Relaxed structures from a DFT study of an adatom of H on free-standing monolayer 2H-MoTe2

They can include metastable forms and reference structures, such as a clean host or a free molecule. Learned potentials proposed many of the starting structures, and made any amorphous part.

A slab (HMo36Te72, charge +1), relaxed in HSE06:
109
Lattice="21.0747 0 0 -10.5374 18.2512 0 0 0 20" pbc="T T F"
Te 3.507 2.03 8.207
Te 7.02 2.035 8.181
Te 10.534 2.035 8.17
Te 14.048 2.035 8.181
Te 17.561 2.03 8.207
Te -1.762 5.07 8.193
Te 1.756 5.07 8.193
Te 5.267 5.07 8.181
Te 8.779 5.074 8.169
Te 12.289 5.074 8.169
Te 15.801 5.07 8.181
Te -3.518 8.114 8.172
Te -0.003 8.11 8.179
Te 3.511 8.114 8.172
Te 7.024 8.114 8.17
Te 10.534 8.115 8.169
Te 14.044 8.114 8.17
Te -5.275 11.156 8.172
Te -1.761 11.157 8.17
Te 1.754 11.157 8.17
Te 5.268 11.156 8.172
Te 8.782 11.158 8.181
Te 12.286 11.158 8.181
Te -7.033 14.199 8.194
Te -3.521 14.202 8.179
Te -0.003 14.201 8.17
Te 3.514 14.202 8.179
Te 7.026 14.199 8.193
Te 10.534 14.203 8.207
Te -5.274 17.245 8.194
Te -1.76 17.244 8.172
Te 1.753 17.244 8.172
Te 5.267 17.245 8.193
Te -0.003 2.022 8.262
Te -8.793 17.247 8.262
Te 8.786 17.246 8.262
Mo 3.532 0.011 10.009
Mo 7.03 0.006 9.969
Mo 10.534 0.007 9.959
Mo 14.038 0.006 9.969
Mo 17.536 0.01 10.009
Mo 5.269 3.048 9.98
Mo 8.781 3.049 9.961
Mo 12.287 3.049 9.961
Mo 15.799 3.048 9.98
Mo 1.77 3.063 10.009
Mo 19.298 3.063 10.009
Mo -0.003 6.089 9.977
Mo 3.515 6.094 9.969
Mo 7.026 6.088 9.961
Mo 10.534 6.088 9.958
Mo 14.042 6.089 9.961
Mo 17.553 6.094 9.97
Mo -1.762 9.13 9.961
Mo 1.756 9.13 9.961
Mo 5.268 9.128 9.959
Mo 8.779 9.126 9.961
Mo 12.289 9.125 9.961
Mo 15.8 9.128 9.959
Mo -3.517 12.169 9.961
Mo -0.004 12.171 9.957
Mo 3.51 12.169 9.961
Mo 7.019 12.163 9.969
Mo 10.534 12.168 9.98
Mo 14.049 12.163 9.97
Mo -5.272 15.213 9.978
Mo -1.758 15.216 9.961
Mo 1.751 15.216 9.961
Mo 5.265 15.213 9.977
Mo 8.771 15.19 10.009
Mo 12.296 15.19 10.009
Mo -0.003 0.004 10.099
Te 10.534 2.034 11.749
Te 8.782 5.076 11.749
Te 12.286 5.076 11.749
Te 7.024 8.114 11.749
Te 10.534 8.111 11.749
Te 14.044 8.114 11.749
Te -1.758 11.158 11.748
Te 1.751 11.158 11.747
Te -0.003 14.197 11.748
H -0.003 0.005 11.831
Te 3.538 2.048 11.793
Te 7.038 2.037 11.758
Te 14.03 2.037 11.758
Te 17.53 2.048 11.793
Te -0.003 2.178 11.809
Te -1.776 5.115 11.776
Te 1.769 5.115 11.776
Te 5.278 5.085 11.757
Te 15.791 5.085 11.757
Te -3.521 8.126 11.752
Te -0.003 8.129 11.753
Te 3.514 8.126 11.752
Te -5.266 11.148 11.752
Te 5.259 11.148 11.752
Te 8.774 11.141 11.757
Te 12.294 11.141 11.757
Te -7.001 14.164 11.776
Te -3.505 14.193 11.753
Te 3.498 14.193 11.753
Te 6.994 14.164 11.776
Te 10.534 14.167 11.793
Te -8.658 17.169 11.809
Te -5.228 17.235 11.776
Te -1.748 17.241 11.752
Te 1.741 17.24 11.752
Te 5.221 17.235 11.776
Te 8.652 17.169 11.809

A slab (HMo36Te72, charge -1), relaxed in HSE06:
109
Lattice="21.0747 0 0 -10.5374 18.2512 0 0 0 20" pbc="T T F"
Te -0.01 2.022 7.642
Te 3.534 2.009 7.588
Te 7.036 2.02 7.616
Te 10.543 2.025 7.627
Te 14.057 2.024 7.633
Te 1.751 5.098 7.588
Te 5.267 5.069 7.61
Te 8.786 5.068 7.621
Te 12.301 5.068 7.633
Te 15.815 5.069 7.634
Te -3.506 8.105 7.645
Te -0.005 8.116 7.629
Te 3.511 8.125 7.616
Te 7.025 8.117 7.621
Te 10.541 8.114 7.628
Te 14.056 8.113 7.636
Te -5.265 11.156 7.64
Te -1.756 11.156 7.639
Te 1.755 11.161 7.63
Te 5.269 11.161 7.627
Te 8.783 11.161 7.633
Te 12.298 11.159 7.636
Te -7.027 14.205 7.645
Te -3.51 14.195 7.639
Te 0.002 14.197 7.634
Te 3.516 14.202 7.636
Te 7.025 14.203 7.633
Te 10.541 14.203 7.634
Te -5.268 17.231 7.63
Te -1.751 17.233 7.63
Te 1.763 17.237 7.636
Te 5.277 17.242 7.64
Te 17.583 2.028 7.666
Te -1.753 5.052 7.66
Te -8.795 17.249 7.66
Te 8.791 17.255 7.667
Mo 1.787 3.06 9.319
Mo 3.526 0.001 9.415
Mo 10.54 -0.001 9.417
Mo 5.274 3.033 9.389
Mo 8.784 3.04 9.408
Mo 12.295 3.037 9.416
Mo 15.797 3.046 9.42
Mo 0.008 6.095 9.415
Mo 3.508 6.093 9.389
Mo 7.026 6.085 9.399
Mo 10.538 6.084 9.411
Mo 14.055 6.083 9.42
Mo 17.558 6.08 9.432
Mo -5.265 9.128 9.425
Mo -1.751 9.131 9.425
Mo 1.757 9.132 9.411
Mo 5.268 9.129 9.408
Mo 8.781 9.126 9.411
Mo 12.295 9.127 9.419
Mo -7.021 12.169 9.425
Mo -3.509 12.17 9.426
Mo 0.002 12.172 9.422
Mo 3.513 12.17 9.417
Mo 7.021 12.172 9.416
Mo 10.54 12.173 9.42
Mo -5.261 15.212 9.425
Mo -1.752 15.209 9.422
Mo 1.756 15.209 9.422
Mo 5.269 15.213 9.425
Mo 8.781 15.2 9.42
Mo 12.288 15.208 9.432
Mo -3.507 18.249 9.411
Mo 3.516 18.249 9.425
Mo 7.016 18.246 9.449
Mo -0.013 0.029 9.474
Mo -1.738 3.016 9.474
Te 3.485 2.049 11.172
Te 7.016 2.032 11.19
Te 10.535 2.029 11.2
Te 14.049 2.028 11.21
Te 17.553 2.023 11.233
Te 1.761 5.035 11.172
Te -1.741 5.084 11.214
Te 5.259 5.064 11.172
Te 8.775 5.07 11.192
Te 12.292 5.068 11.199
Te 15.804 5.066 11.216
Te -3.508 8.113 11.211
Te 0.011 8.112 11.205
Te 3.512 8.102 11.19
Te 7.022 8.107 11.192
Te 10.534 8.11 11.199
Te 14.051 8.111 11.206
Te -5.266 11.155 11.211
Te -1.751 11.157 11.212
Te 1.76 11.152 11.203
Te 5.268 11.15 11.2
Te 8.779 11.153 11.199
Te 12.293 11.154 11.206
Te -7.021 14.199 11.212
Te -3.507 14.198 11.212
Te 0.002 14.197 11.21
Te 3.513 14.194 11.207
Te 7.025 14.195 11.21
Te 10.533 14.196 11.216
Te -8.762 17.243 11.215
Te -5.263 17.247 11.205
Te -1.756 17.241 11.203
Te 1.755 17.238 11.207
Te 5.259 17.232 11.224
Te 8.773 17.232 11.232
Te -0.077 1.984 11.373
H 19.667 1.216 12.412

A slab (HMo36Te72, charge -1), relaxed in HSE06:
109
Lattice="21.0747 0 0 -10.5374 18.2512 0 0 0 20" pbc="T T F"
Te -3.513 8.132 8.143
Te -0.004 8.143 8.148
Te 3.506 8.132 8.141
Te 7.013 8.089 8.146
Te 10.535 8.087 8.14
Te 14.056 8.089 8.148
Te -5.254 11.146 8.134
Te 5.248 11.147 8.133
Te -1.755 11.175 8.144
Te 1.748 11.176 8.144
Te 10.535 14.123 8.145
Te -7.006 14.166 8.127
Te 6.999 14.166 8.126
Te 3.466 2.018 8.224
Te 6.993 2.014 8.194
Te 10.535 2.019 8.168
Te 14.076 2.014 8.196
Te 17.602 2.018 8.227
Te -0.004 2.136 8.229
Te 8.773 5.047 8.161
Te 12.296 5.047 8.162
Te -1.768 5.119 8.179
Te 1.76 5.119 8.177
Te 5.253 5.053 8.168
Te 15.815 5.053 8.171
Te 8.756 11.127 8.161
Te 12.313 11.127 8.162
Te -3.532 14.214 8.184
Te -0.003 14.215 8.155
Te 3.525 14.215 8.183
Te -5.33 17.247 8.196
Te -1.773 17.246 8.174
Te 1.768 17.246 8.175
Te 5.323 17.248 8.197
Te -8.901 17.213 8.38
Te 8.894 17.213 8.38
Mo -3.529 6.131 9.95
Mo 3.523 6.132 9.947
Mo 7.014 6.068 9.941
Mo 10.534 6.07 9.938
Mo 14.054 6.069 9.944
Mo -5.266 9.131 9.93
Mo 5.259 9.131 9.928
Mo 8.773 9.087 9.927
Mo 12.295 9.087 9.929
Mo -1.758 9.153 9.934
Mo 1.752 9.153 9.933
Mo 10.534 12.118 9.935
Mo -6.975 12.155 9.936
Mo -3.513 12.156 9.938
Mo -0.003 12.186 9.937
Mo 3.507 12.157 9.936
Mo 6.969 12.154 9.935
Mo 3.515 0.002 10.027
Mo 10.534 0.001 9.958
Mo 17.553 0.001 10.029
Mo 5.24 3.045 9.979
Mo 8.777 3.028 9.956
Mo 12.291 3.028 9.957
Mo 15.828 3.045 9.982
Mo -1.763 3.148 10.01
Mo 1.758 3.147 10.009
Mo -0.003 6.147 9.957
Mo 8.754 14.976 9.974
Mo 12.315 14.977 9.975
Mo -5.311 15.207 9.967
Mo -1.751 15.218 9.952
Mo 1.745 15.218 9.953
Mo 5.305 15.206 9.967
Mo -3.534 18.229 9.972
Mo 3.528 18.229 9.974
Mo -0.005 0.289 10.181
Te 7.014 2.021 11.744
Te 10.534 2.023 11.746
Te 14.054 2.021 11.746
Te 5.264 5.087 11.742
Te 8.776 5.064 11.728
Te 12.291 5.064 11.729
Te 15.804 5.087 11.745
Te 7.015 8.103 11.716
Te 10.534 8.097 11.72
Te 14.052 8.103 11.718
Te -3.52 8.155 11.729
Te -0.003 8.171 11.733
Te 3.513 8.154 11.728
Te -5.254 11.137 11.732
Te 5.248 11.137 11.73
Te 8.757 11.115 11.702
Te 12.311 11.116 11.703
Te -1.755 11.172 11.727
Te 1.749 11.172 11.726
Te -3.519 14.191 11.721
Te -0.003 14.199 11.739
Te 3.513 14.191 11.721
Te -8.794 17.081 11.719
Te 8.787 17.077 11.72
Te -1.76 17.234 11.747
Te 1.753 17.234 11.748
Te 3.494 2.05 11.788
Te 17.576 2.05 11.79
Te -1.788 5.197 11.763
Te 1.782 5.197 11.761
Te -6.991 14.12 11.791
Te 6.985 14.119 11.79
Te 10.534 14.073 11.776
Te -5.278 17.218 11.785
Te 5.271 17.217 11.786
H -0.018 0.39 11.864
Te -0.001 2.4 11.874

A slab (HMo36Te72, charge +1), relaxed in rev-vdW-DF2:
109
Lattice="21.2289 0 0 -10.6145 18.3848 0 0 0 20" pbc="T T F"
Te 10.615 2.046 8.146
Te 8.847 5.108 8.146
Te 12.382 5.108 8.146
Te -3.541 8.168 8.149
Te 7.08 8.169 8.147
Te 10.615 8.169 8.146
Te 14.15 8.169 8.147
Te -5.31 11.233 8.149
Te -1.77 11.233 8.149
Te 1.771 11.234 8.148
Te 5.311 11.233 8.149
Te 0 14.3 8.148
Te -1.769 17.366 8.149
Te 1.769 17.366 8.148
Te 0 2.031 8.242
Te 3.536 2.041 8.184
Te 7.075 2.046 8.157
Te 14.154 2.047 8.157
Te 17.693 2.041 8.184
Te -1.771 5.102 8.172
Te 1.772 5.102 8.171
Te 5.31 5.103 8.157
Te 15.919 5.103 8.158
Te 0.001 8.164 8.157
Te 3.541 8.168 8.15
Te 8.85 11.234 8.159
Te 12.379 11.234 8.159
Te -7.081 14.299 8.172
Te -3.543 14.301 8.157
Te 3.544 14.302 8.157
Te 7.082 14.299 8.172
Te 10.615 14.302 8.183
Te -8.855 17.369 8.243
Te -5.309 17.367 8.17
Te 5.309 17.367 8.17
Te 8.855 17.369 8.243
Mo 3.564 0.008 10.009
Mo 7.085 0.004 9.969
Mo 10.615 0.004 9.958
Mo 14.144 0.003 9.969
Mo 17.664 0.008 10.009
Mo 1.789 3.081 10.009
Mo 5.313 3.066 9.98
Mo 8.849 3.067 9.96
Mo 12.38 3.068 9.96
Mo 15.918 3.066 9.98
Mo 19.44 3.08 10.009
Mo 0.001 6.128 9.978
Mo 3.546 6.132 9.969
Mo 7.081 6.129 9.961
Mo 10.615 6.128 9.958
Mo 14.148 6.128 9.961
Mo 17.683 6.134 9.969
Mo -1.772 9.191 9.961
Mo 1.772 9.192 9.961
Mo 5.311 9.191 9.959
Mo 8.848 9.187 9.961
Mo 12.381 9.187 9.961
Mo 15.919 9.19 9.959
Mo 7.075 12.247 9.97
Mo 14.155 12.247 9.97
Mo -3.54 12.253 9.961
Mo 0.001 12.256 9.958
Mo 3.541 12.253 9.961
Mo 10.615 12.253 9.981
Mo -5.306 15.321 9.978
Mo -1.767 15.323 9.96
Mo 1.768 15.323 9.96
Mo 5.307 15.321 9.978
Mo 8.842 15.295 10.009
Mo 12.388 15.294 10.009
Mo 0 0 10.104
Te 7.093 2.048 11.78
Te 10.615 2.045 11.772
Te 14.136 2.048 11.78
Te 3.567 2.059 11.815
Te 17.662 2.059 11.817
Te 0.001 2.193 11.834
Te -1.787 5.148 11.799
Te 1.787 5.148 11.8
Te 5.321 5.117 11.781
Te 8.85 5.109 11.772
Te 12.379 5.109 11.772
Te 15.909 5.118 11.781
Te -3.544 8.18 11.775
Te 0.001 8.184 11.777
Te 3.544 8.18 11.775
Te 7.079 8.169 11.773
Te 10.615 8.165 11.773
Te 14.15 8.169 11.772
Te -5.301 11.225 11.776
Te -1.767 11.235 11.771
Te 1.768 11.235 11.771
Te 5.302 11.225 11.776
Te 8.842 11.218 11.781
Te 12.387 11.218 11.781
Te -7.048 14.263 11.8
Te -3.526 14.292 11.776
Te 0 14.297 11.771
Te 3.527 14.292 11.776
Te 7.049 14.263 11.799
Te 10.615 14.267 11.818
Te -8.714 17.288 11.833
Te 8.713 17.288 11.833
Te -5.261 17.357 11.799
Te -1.757 17.363 11.774
Te 1.757 17.363 11.775
Te 5.261 17.357 11.8
H -10.614 18.38 11.854

A slab (HMo36Te72, net moment 1 μB), relaxed in rev-vdW-DF2:
109
Lattice="21.2289 0 0 -10.6145 18.3848 0 0 0 20" pbc="T T F"
Te 10.615 2.045 8.145
Te 8.846 5.108 8.145
Te 12.383 5.108 8.145
Te -3.539 8.172 8.146
Te 3.539 8.172 8.146
Te 7.078 8.171 8.145
Te 10.615 8.171 8.145
Te 14.151 8.171 8.145
Te -5.307 11.235 8.146
Te -1.769 11.236 8.144
Te 1.769 11.236 8.143
Te 5.307 11.235 8.146
Te 0 14.3 8.144
Te -1.768 17.364 8.146
Te 1.768 17.364 8.146
Te 3.538 2.043 8.182
Te 7.074 2.044 8.16
Te 14.155 2.045 8.16
Te 17.692 2.043 8.182
Te -1.769 5.107 8.172
Te 1.769 5.107 8.171
Te 5.307 5.105 8.16
Te 15.922 5.105 8.16
Te 0 8.171 8.153
Te 8.847 11.237 8.16
Te 12.381 11.237 8.16
Te -7.077 14.3 8.172
Te -3.539 14.3 8.153
Te 3.539 14.3 8.153
Te 7.077 14.3 8.171
Te 10.614 14.3 8.182
Te -5.308 17.365 8.172
Te 5.308 17.365 8.172
Te 0 2.025 8.273
Te -8.862 17.373 8.273
Te 8.861 17.373 8.273
Mo 3.591 0.022 10.013
Mo 10.615 0.001 9.954
Mo 17.638 0.022 10.013
Mo 1.814 3.1 10.013
Mo 5.311 3.066 9.978
Mo 8.85 3.068 9.958
Mo 12.379 3.069 9.958
Mo 15.919 3.067 9.978
Mo 19.415 3.1 10.013
Mo -3.542 6.144 9.967
Mo 0 6.142 9.976
Mo 3.542 6.143 9.966
Mo 7.082 6.131 9.958
Mo 10.615 6.129 9.955
Mo 14.147 6.131 9.958
Mo -5.308 9.193 9.954
Mo -1.771 9.197 9.957
Mo 1.771 9.197 9.956
Mo 5.308 9.193 9.954
Mo 8.846 9.187 9.958
Mo 12.383 9.187 9.958
Mo -7.066 12.247 9.966
Mo 7.065 12.246 9.966
Mo -3.535 12.254 9.957
Mo 0 12.257 9.953
Mo 3.535 12.253 9.956
Mo 10.615 12.253 9.978
Mo -5.296 15.315 9.976
Mo -1.765 15.32 9.957
Mo 1.764 15.321 9.957
Mo 5.296 15.315 9.976
Mo 8.837 15.264 10.013
Mo 12.391 15.264 10.013
Mo -3.524 18.382 9.967
Mo 3.524 18.381 9.967
Mo 0 0.001 10.149
Te 7.093 2.046 11.773
Te 10.614 2.044 11.766
Te 14.136 2.046 11.773
Te 3.572 2.063 11.822
Te 17.658 2.063 11.822
Te 0 2.213 11.83
Te 5.318 5.121 11.773
Te 8.849 5.11 11.767
Te 12.379 5.11 11.767
Te 15.911 5.121 11.773
Te -1.786 5.16 11.798
Te 1.786 5.161 11.798
Te -3.542 8.186 11.771
Te 0 8.193 11.772
Te 3.542 8.186 11.77
Te 7.077 8.171 11.766
Te 10.614 8.167 11.767
Te 14.152 8.172 11.766
Te -5.297 11.225 11.771
Te -1.766 11.238 11.766
Te 1.766 11.238 11.766
Te 5.297 11.225 11.77
Te 8.839 11.22 11.773
Te 12.39 11.22 11.773
Te -7.039 14.259 11.798
Te -3.52 14.289 11.772
Te 0 14.296 11.766
Te 3.52 14.289 11.772
Te 7.039 14.259 11.798
Te 10.614 14.261 11.822
Te -8.7 17.279 11.83
Te 8.699 17.279 11.83
Te -5.253 17.352 11.798
Te -1.755 17.36 11.77
Te 1.754 17.36 11.771
Te 5.253 17.352 11.799
H -0.001 0.003 11.857

A slab (HMo36Te72, charge -1), relaxed in rev-vdW-DF2:
109
Lattice="21.2289 0 0 -10.6145 18.3848 0 0 0 20" pbc="T T F"
Te -0.011 2.037 7.615
Te 3.548 2.034 7.575
Te 7.081 2.036 7.595
Te 10.617 2.038 7.603
Te 14.156 2.037 7.603
Te 17.707 2.04 7.635
Te -1.766 5.092 7.627
Te 1.766 5.12 7.575
Te 5.304 5.105 7.591
Te 8.848 5.105 7.597
Te 12.39 5.104 7.606
Te 15.93 5.103 7.607
Te -3.532 8.164 7.616
Te -0.006 8.169 7.608
Te 3.535 8.179 7.595
Te 7.075 8.174 7.597
Te 10.617 8.173 7.602
Te 14.158 8.171 7.608
Te -5.305 11.237 7.613
Te -1.77 11.237 7.611
Te 1.766 11.238 7.605
Te 5.305 11.24 7.603
Te 8.846 11.242 7.606
Te 12.387 11.24 7.608
Te -7.079 14.308 7.616
Te -3.537 14.298 7.611
Te -0.001 14.299 7.608
Te 3.539 14.304 7.61
Te 7.073 14.305 7.603
Te 10.615 14.308 7.607
Te -8.857 17.373 7.627
Te -5.312 17.36 7.608
Te -1.768 17.359 7.605
Te 1.774 17.362 7.61
Te 5.314 17.368 7.616
Te 8.851 17.379 7.635
Mo 1.786 3.074 9.346
Mo 3.544 0.01 9.415
Mo 14.153 0 9.421
Mo 5.309 3.057 9.395
Mo 8.845 3.062 9.407
Mo 12.385 3.058 9.412
Mo 15.911 3.063 9.41
Mo 0.011 6.129 9.415
Mo 3.533 6.133 9.395
Mo 7.077 6.129 9.401
Mo 10.614 6.127 9.408
Mo 14.158 6.128 9.415
Mo 17.688 6.124 9.426
Mo -5.305 9.193 9.42
Mo -1.767 9.199 9.421
Mo 1.768 9.195 9.411
Mo 5.305 9.194 9.407
Mo 8.844 9.193 9.408
Mo 12.385 9.193 9.414
Mo -7.075 12.259 9.42
Mo -3.535 12.258 9.422
Mo -0.001 12.259 9.419
Mo 3.536 12.257 9.414
Mo 7.071 12.261 9.412
Mo 10.617 12.261 9.415
Mo -5.301 15.32 9.421
Mo -1.768 15.319 9.419
Mo 1.765 15.319 9.418
Mo 5.307 15.321 9.421
Mo 8.839 15.312 9.411
Mo 12.379 15.321 9.426
Mo -3.536 18.383 9.411
Mo -0.001 18.383 9.414
Mo 7.072 18.383 9.446
Mo -0.012 0.026 9.463
Mo -1.753 3.04 9.463
Te 7.068 2.045 11.214
Te 10.612 2.043 11.22
Te 14.153 2.042 11.23
Te 3.515 2.06 11.205
Te -1.759 5.115 11.235
Te 1.772 5.079 11.205
Te 5.301 5.103 11.2
Te 8.841 5.107 11.214
Te 12.383 5.105 11.217
Te 15.921 5.098 11.23
Te -3.535 8.17 11.23
Te 0.007 8.167 11.224
Te 3.536 8.163 11.214
Te 7.074 8.167 11.214
Te 10.612 8.169 11.218
Te 14.153 8.169 11.224
Te -5.306 11.236 11.228
Te -1.766 11.238 11.232
Te 1.77 11.233 11.223
Te 5.306 11.233 11.22
Te 8.843 11.236 11.217
Te 12.382 11.237 11.224
Te -7.075 14.303 11.23
Te -3.535 14.3 11.232
Te -0.001 14.299 11.23
Te 3.537 14.297 11.226
Te 7.076 14.3 11.23
Te 10.606 14.303 11.23
Te -8.833 17.368 11.235
Te -5.307 17.371 11.224
Te -1.771 17.366 11.223
Te 1.766 17.363 11.226
Te 5.297 17.358 11.241
Te 17.69 2.035 11.259
Te 8.839 17.367 11.259
Te -0.062 2.007 11.354
H 19.747 1.19 12.425
